Relaxed point defects in HgAlInTe4 (I-4)

Each is one defect in a periodic cell, named by the atoms that it adds and removes. Nearby atoms may have rearranged, and its site needn't be the most stable one. Unless it was free, the lattice is the bulk crystal's, which may come from another functional.

One interstitial H atom (Al8HHg8In8Te32, charge +1), loosely relaxed in r2SCAN:
57
Lattice="-12.4825 0 0 0 -12.4825 0 -6.2412 -6.2412 12.3593" pbc="T T T"
Al -9.367 -9.358 0.028
Te -10.738 -10.975 1.623
Te -4.448 -10.983 1.607
Te -8.046 -7.735 1.618
Te -1.836 -7.703 1.591
Te -10.683 -4.755 1.586
Te -4.451 -4.731 1.607
Te -8.073 -1.48 1.605
Te -1.84 -1.451 1.578
In -12.605 -3.209 2.899
In -12.532 -9.317 3.048
In -6.249 -3.092 3.026
In -6.252 -9.369 3.053
H -10.584 -12.859 3.62
Te -4.683 -13.772 4.527
Te -14.135 -11.115 4.524
Te -4.658 -7.559 4.523
Te -10.922 -7.523 4.514
Te -7.817 -4.955 4.481
Te -14.118 -4.903 4.547
Te -7.861 -11.147 4.55
Te -11.072 -14.013 4.757
Hg -3.147 -15.548 6.122
Hg -9.351 -9.283 6.096
Al -6.239 -12.438 6.175
Hg -3.13 -9.297 6.169
Al -12.491 -6.212 6.166
Al -6.227 -6.247 6.169
Al -12.611 -12.344 6.251
Hg -9.006 -3.332 6.381
Te -13.824 -14.074 7.81
Te -11.163 -10.788 7.772
Te -4.925 -10.832 7.794
Te -13.79 -7.823 7.81
Te -7.565 -7.839 7.798
Te -11.156 -4.572 7.764
Te -4.935 -4.597 7.766
Te -7.508 -14.019 7.876
In -15.631 -6.216 9.229
In -9.384 -6.231 9.246
In -15.641 -12.466 9.267
In -9.426 -12.443 9.253
Te -14.048 -16.899 10.717
Te -7.807 -16.889 10.707
Te -17.205 -14.288 10.744
Te -10.992 -14.271 10.708
Te -14.034 -10.66 10.715
Te -7.81 -10.643 10.705
Te -17.214 -8.028 10.701
Te -10.997 -8.018 10.708
Hg -12.509 -18.687 12.3
Hg -12.508 -12.463 12.303
Hg -6.283 -12.468 12.265
Al -15.62 -9.339 12.347
Al -9.405 -9.338 12.346
Hg -6.264 -6.218 12.252
Al -9.394 -15.58 12.357

One interstitial H atom (Al8HHg8In8Te32, charge -1), loosely relaxed in r2SCAN:
57
Lattice="-12.4825 0 0 0 -12.4825 0 -6.2412 -6.2412 12.3593" pbc="T T T"
Al -9.313 -9.392 0.037
Al -3.138 -9.346 0.027
Al -9.39 -3.113 0.02
Al -2.66 -3.384 0.435
H -1.596 -4.23 1.388
Te -4.475 -10.962 1.621
Te -8.047 -7.724 1.618
Te -1.768 -7.702 1.56
Te -10.695 -4.767 1.587
Te -8.059 -1.477 1.597
Te -10.663 -10.97 1.658
Te -4.528 -4.79 1.75
Te -1.81 -1.204 1.693
In -12.734 -3.239 2.826
In -6.269 -9.361 3.075
In -12.505 -9.335 3.053
In -6.324 -3.121 3.084
Te -11.013 -13.928 4.492
Te -4.701 -13.804 4.556
Te -7.858 -11.162 4.563
Te -14.077 -11.121 4.578
Te -4.678 -7.587 4.583
Te -10.932 -7.541 4.568
Te -14.132 -4.956 4.615
Te -7.877 -4.916 4.602
Hg -9.461 -15.578 6.143
Al -12.463 -12.517 6.146
Hg -9.381 -9.34 6.146
Hg -3.138 -15.579 6.151
Al -6.274 -12.489 6.206
Hg -15.601 -9.346 6.192
Al -12.506 -6.24 6.24
Al -6.263 -6.243 6.206
Te -13.787 -14.11 7.795
Te -7.594 -14.124 7.798
Te -11.176 -10.883 7.772
Te -4.924 -10.889 7.811
Te -7.56 -7.878 7.812
Te -4.928 -4.633 7.81
Te -13.784 -7.883 7.868
Te -11.149 -4.679 7.862
In -15.59 -12.503 9.242
In -9.38 -12.483 9.243
In -9.401 -6.351 9.342
In -15.599 -6.236 9.261
Te -7.725 -10.701 10.639
Te -7.828 -16.893 10.701
Te -17.124 -14.372 10.693
Te -14.047 -10.66 10.721
Te -17.215 -8.006 10.745
Te -13.974 -16.979 10.774
Te -10.973 -14.249 10.753
Te -10.698 -8.241 10.952
Hg -6.184 -12.504 12.165
Hg -12.379 -6.403 12.226
Hg -6.23 -18.624 12.299
Hg -12.49 -12.412 12.335

One interstitial H atom (Al8HHg8In8Te32, atomic moments summing to 0.6 μB), loosely relaxed in r2SCAN:
57
Lattice="-12.4825 0 0 0 -12.4825 0 -6.2412 -6.2412 12.3593" pbc="T T T"
Al -3.095 -9.359 0.019
Al -9.311 -3.157 0.01
Te -10.952 -10.8 1.268
Te -4.413 -11.006 1.605
Te -8 -7.762 1.573
Te -1.814 -7.727 1.612
Te -10.665 -4.776 1.591
Te -4.452 -4.765 1.626
Te -1.812 -1.564 1.615
Te -8.048 -1.512 1.615
H -9.816 -11.406 2.38
In -6.206 -9.375 3.043
In -12.455 -3.167 3.057
In -6.238 -3.132 3.129
In -12.558 -9.287 3.33
Te -10.928 -13.797 4.533
Te -4.62 -13.74 4.524
Te -7.831 -11.128 4.54
Te -4.663 -7.558 4.546
Te -7.885 -4.961 4.543
Te -14.225 -11.293 4.594
Te -10.776 -7.383 4.591
Te -14.052 -4.926 4.563
Hg -3.138 -9.371 6.149
Hg -9.379 -9.31 6.132
Hg -9.375 -3.128 6.124
Hg -3.12 -3.087 6.107
Al -12.54 -12.518 6.192
Al -6.234 -12.483 6.17
Al -6.273 -6.26 6.182
Al -12.428 -6.188 6.223
Te -11.163 -10.883 7.747
Te -13.8 -14.144 7.837
Te -7.542 -14.125 7.767
Te -4.969 -10.846 7.804
Te -13.759 -7.875 7.767
Te -7.543 -7.88 7.83
Te -4.919 -4.626 7.754
Te -11.16 -4.557 7.853
In -15.604 -12.457 9.194
In -9.356 -12.497 9.196
In -15.571 -6.232 9.167
In -9.361 -6.236 9.226
Te -17.085 -8.138 10.618
Te -13.931 -16.966 10.66
Te -7.749 -16.937 10.732
Te -17.169 -14.266 10.684
Te -10.916 -14.312 10.689
Te -13.989 -10.699 10.703
Te -7.785 -10.703 10.709
Te -10.936 -8.052 10.711
Hg -6.424 -6.603 12.041
Al -15.468 -15.546 12.221
Hg -12.414 -12.49 12.271
Hg -6.264 -12.511 12.315
Hg -12.47 -6.288 12.337
Al -9.387 -9.422 12.358
